Relaxed point defects in Cu3HfSe4 (P-43m)

Each is one defect in a periodic cell, named by the atoms that it adds and removes. Nearby atoms may have rearranged, and its site needn't be the most stable one. Unless it was free, the lattice is the bulk crystal's, which may come from another functional.

One Se vacancy (Cu18Hf6Se23), relaxed in r2SCAN:
47
Lattice="-5.6898 -5.6898 5.6898 -5.6898 5.6898 5.6898 -17.0693 0 0" pbc="T T T"
Se -12.783 -1.384 1.396
Se -7.076 -1.406 1.409
Se -4.317 1.335 1.368
Hf -14.34 2.711 2.734
Cu -8.562 -0.019 2.837
Cu -2.831 -0.04 2.821
Cu -11.359 2.846 2.85
Cu -5.714 2.806 2.817
Hf -2.885 2.789 2.821
Cu -11.395 -2.844 2.853
Cu -13.879 -0.182 3.19
Cu -17.253 3.167 3.193
Se -21.345 -1.421 4.301
Se -15.675 -1.384 4.28
Se -9.991 -1.408 4.304
Se -18.456 1.388 4.304
Se -7.103 1.364 4.272
Se -12.773 1.526 4.297
Se -15.542 4.273 4.291
Se -9.986 4.285 4.289
Se -4.331 4.257 4.27
Cu -19.568 -2.532 5.505
Cu -8.548 -2.89 5.687
Cu -14.226 -2.849 5.665
Cu -19.946 2.843 5.673
Cu -14.21 2.849 5.722
Cu -8.549 2.803 5.661
Se -21.4 1.358 7.049
Se -15.694 -4.312 7.055
Se -24.149 -1.421 7.102
Se -12.779 -1.407 7.062
Se -10.015 1.34 7.056
Se -15.69 1.384 7.08
Se -7.104 4.257 7.051
Se -18.477 -1.418 7.214
Hf -14.239 -2.862 8.507
Cu -19.921 0 8.53
Cu -14.22 -0.016 8.519
Cu -8.565 -0.039 8.541
Cu -22.776 2.839 8.503
Hf -19.952 2.807 8.494
Hf -14.232 2.825 8.541
Cu -11.386 2.796 8.533
Hf -8.561 2.79 8.49
Se -24.149 1.384 9.988
Se -18.482 1.381 9.966
Se -12.777 1.365 9.986
